Relaxed point defects in CaZnC2O6 (R-3)

Each is one defect in a periodic cell, named by the atoms that it adds and removes. Nearby atoms may have rearranged, and its site needn't be the most stable one. Unless it was free, the lattice is the bulk crystal's, which may come from another functional.

C in place of one O atom (C17Ca8O47Zn8, charge +1, atomic moments summing to 0.6 μB), loosely relaxed in r2SCAN:
80
Lattice="-4.8113 -8.3335 0 -9.6227 0 0 -4.8113 -2.7778 -10.6752" pbc="T T T"
O -8.369 -9.5 -9.568
O -11.352 -8.501 -9.405
C -16.756 -9.7 -9.316
O -13.239 -9.722 -9.278
O -15.969 -8.672 -9.25
O -10.873 -5.413 -9.28
O -6.123 -5.391 -9.259
O -13.706 -4.472 -9.256
O -13.922 -6.698 -9.23
O -9.037 -6.693 -9.156
C -14.46 -5.529 -9.222
C -9.595 -5.531 -9.189
O -8.854 -4.466 -9.191
O -11.454 -2.558 -9.208
C -12.022 -9.506 -9.114
O -6.484 -2.23 -8.534
Zn -14.475 -8.304 -7.951
Zn -9.58 -8.259 -7.971
Zn -12.006 -4.171 -8.019
Zn -7.308 -4.344 -7.88
C -10.228 -10.155 -7.708
C -4.853 -2.972 -7.06
O -12.723 -8.043 -6.884
O -7.924 -8.101 -6.765
O -10.745 -7.021 -6.761
C -12.028 -6.946 -6.844
O -12.615 -5.802 -6.83
O -5.6 -3.988 -6.804
C -9.632 -2.801 -6.752
O -14.944 -9.948 -6.74
O -15.564 -7.072 -6.708
C -7.226 -7.018 -6.729
O -7.824 -5.877 -6.675
O -10.406 -3.835 -6.748
O -8.353 -2.965 -6.687
O -13.241 -2.946 -6.707
Ca -12.101 -9.699 -5.278
Ca -14.405 -5.569 -5.27
Ca -9.664 -5.54 -5.265
Ca -12.019 -1.465 -5.299
O -6.481 -3.114 -3.953
O -4.311 -1.17 -3.971
C -14.481 -8.368 -3.886
C -9.642 -8.322 -3.904
O -10.927 -8.187 -3.946
O -6.139 -8.241 -3.87
O -13.714 -7.335 -3.947
O -8.892 -7.278 -3.87
O -11.559 -5.359 -3.928
O -6.667 -5.339 -3.882
C -12.063 -4.173 -3.869
C -7.217 -4.174 -3.882
O -8.502 -4.066 -3.874
O -3.715 -4.014 -3.891
O -11.286 -3.147 -3.876
O -9.142 -1.215 -3.918
Zn -12.04 -6.925 -2.685
Zn -9.646 -2.81 -2.669
Zn -4.821 -2.77 -2.68
Zn -7.228 -6.941 -2.646
O -12.56 -8.496 -1.465
O -5.543 -6.588 -1.451
O -13.162 -5.607 -1.543
C -4.822 -5.519 -1.494
O -7.986 -2.376 -1.508
O -5.946 -1.481 -1.497
C -7.226 -1.34 -1.518
O -10.371 -6.614 -1.431
O -8.338 -5.685 -1.416
C -9.621 -5.566 -1.441
O -10.155 -4.39 -1.406
O -5.379 -4.355 -1.428
O -3.169 -2.421 -1.401
O -10.732 -1.55 -1.414
C -2.389 -1.398 -1.397
O -7.687 -8.535 -1.295
Ca -14.413 -8.327 -0.097
Ca -7.293 -4.027 -0.105
Ca -12.046 -4.218 -0.014
Ca -4.848 -0.03 -0.04

C in place of one O atom (C17Ca8O47Zn8, charge +3, atomic moments summing to 0.7 μB), loosely relaxed in r2SCAN:
80
Lattice="-4.8113 -8.3335 0 -9.6227 0 0 -4.8113 -2.7778 -10.6752" pbc="T T T"
O -8.943 -6.541 -9.357
O -11.526 -2.597 -9.441
C -16.399 -9.773 -9.268
O -13.25 -9.656 -9.279
O -10.862 -5.399 -9.274
C -9.575 -5.411 -9.292
O -8.893 -4.314 -9.263
O -16.323 -8.613 -9.179
O -6.12 -5.376 -9.155
O -13.641 -4.6 -9.183
C -12.037 -9.46 -9.083
O -11.404 -8.384 -9.131
O -14.006 -6.804 -9.07
C -14.475 -5.594 -9.103
O -9.157 -9.755 -8.96
O -6.486 -2.289 -8.758
C -9.988 -10.445 -8.247
Zn -9.56 -7.913 -8.122
Zn -11.992 -4.424 -7.878
Zn -7.372 -4.255 -7.866
Zn -14.359 -8.202 -7.639
C -4.808 -3.002 -7.179
O -15.111 -9.952 -7.005
O -7.962 -8.04 -6.869
C -9.687 -2.76 -6.853
C -7.273 -6.952 -6.754
O -10.397 -3.838 -6.778
O -13.198 -3.051 -6.816
O -12.642 -8.161 -6.66
C -11.973 -7.06 -6.687
O -10.685 -7.099 -6.706
O -12.583 -5.927 -6.66
O -7.883 -5.816 -6.724
O -8.413 -2.822 -6.734
O -15.614 -6.998 -6.638
O -5.725 -3.736 -6.65
Ca -2.487 -1.436 -5.346
Ca -9.667 -5.553 -5.194
Ca -4.815 -5.464 -5.208
Ca -7.069 -1.527 -5.179
O -4.564 -1.212 -4.272
C -9.726 -8.321 -4.012
O -10.988 -8.057 -3.951
C -14.406 -8.345 -3.9
O -6.072 -8.32 -3.925
O -8.858 -7.378 -3.911
O -13.737 -7.245 -3.872
O -6.704 -5.436 -3.882
O -3.666 -3.98 -3.858
O -11.256 -3.054 -3.903
O -8.98 -1.152 -3.935
O -11.468 -5.264 -3.758
C -7.227 -4.264 -3.805
C -12.007 -4.096 -3.816
O -8.504 -4.12 -3.822
O -6.467 -3.227 -3.797
Zn -9.549 -2.753 -2.76
Zn -7.14 -7.007 -2.722
Zn -12.078 -6.842 -2.662
Zn -4.846 -2.864 -2.632
O -5.85 -1.441 -1.561
O -7.618 -8.601 -1.532
O -3.176 -2.459 -1.517
C -2.356 -1.47 -1.526
C -7.126 -1.284 -1.516
O -12.431 -8.426 -1.448
O -8.313 -5.876 -1.352
O -5.438 -4.422 -1.364
O -7.927 -2.285 -1.443
O -10.714 -1.683 -1.415
O -5.578 -6.657 -1.337
O -13.2 -5.667 -1.284
C -4.867 -5.577 -1.342
C -9.554 -5.537 -1.343
O -9.875 -4.285 -1.307
O -10.479 -6.436 -1.239
Ca -9.437 -8.276 -0.274
Ca -11.899 -4.073 -0.166
Ca -9.511 -0.159 -0.223
Ca -7.391 -4.057 -0.083

C in place of one O atom (C17Ca8O47Zn8, charge -1, atomic moments summing to 0.6 μB), loosely relaxed in r2SCAN:
80
Lattice="-4.8113 -8.3335 0 -9.6227 0 0 -4.8113 -2.7778 -10.6752" pbc="T T T"
Ca -9.666 -11.064 -10.659
Ca -7.27 -6.98 -10.641
Ca -9.588 -2.809 -10.649
O -11.305 -8.729 -9.459
O -8.405 -9.553 -9.432
C -16.769 -9.705 -9.282
C -12.081 -9.738 -9.316
O -16.004 -8.662 -9.258
O -13.894 -6.718 -9.267
C -14.439 -5.548 -9.276
O -6.1 -5.438 -9.316
O -13.693 -4.495 -9.32
O -6.784 -2.604 -9.344
O -13.359 -9.589 -9.224
O -9.12 -6.778 -9.165
C -9.648 -5.596 -9.177
O -10.929 -5.46 -9.221
O -8.886 -4.56 -9.224
O -11.434 -2.556 -9.229
Zn -9.69 -8.362 -7.972
Zn -14.418 -8.315 -7.969
Zn -12.058 -4.152 -8.005
Zn -7.198 -4.156 -8.001
C -10.087 -9.925 -6.862
O -12.724 -8.008 -6.802
O -7.884 -7.978 -6.762
O -15.504 -6.988 -6.803
O -10.746 -6.957 -6.756
C -12.029 -6.919 -6.808
C -7.17 -6.916 -6.79
O -12.627 -5.783 -6.819
O -7.747 -5.76 -6.755
O -5.584 -3.937 -6.838
O -10.362 -3.825 -6.769
O -8.348 -2.869 -6.758
C -4.806 -2.855 -6.83
C -9.633 -2.761 -6.775
O -14.999 -9.93 -6.735
O -13.117 -3.099 -6.657
Ca -2.526 -1.444 -5.378
Ca -12.009 -9.709 -5.335
Ca -9.608 -5.525 -5.343
Ca -4.784 -5.478 -5.347
O -6.117 -8.239 -3.963
C -14.455 -8.34 -3.917
O -10.921 -8.22 -3.857
O -13.714 -7.281 -3.946
O -8.905 -7.257 -3.903
O -11.501 -5.333 -3.922
O -6.678 -5.325 -3.906
C -12.037 -4.159 -3.857
C -7.22 -4.155 -3.871
O -8.506 -4.042 -3.893
O -11.294 -3.106 -3.892
O -6.477 -3.103 -3.879
O -9.086 -1.17 -3.902
C -9.636 -8.317 -3.834
O -3.696 -4.044 -3.822
O -4.266 -1.143 -3.795
Zn -12.057 -6.947 -2.675
Zn -7.222 -6.95 -2.715
Zn -9.641 -2.776 -2.673
Zn -4.826 -2.762 -2.631
O -7.754 -8.537 -1.453
O -5.546 -6.613 -1.522
O -13.152 -5.657 -1.484
C -9.642 -5.571 -1.452
C -4.814 -5.555 -1.496
O -7.981 -2.443 -1.459
O -10.74 -1.485 -1.456
C -2.4 -1.376 -1.454
O -12.599 -8.551 -1.428
O -10.375 -6.632 -1.426
O -8.355 -5.671 -1.441
O -10.196 -4.404 -1.429
O -5.357 -4.385 -1.415
O -3.149 -2.424 -1.384
O -5.959 -1.503 -1.388
C -7.245 -1.385 -1.446
Ca -7.237 -4.138 -0.013
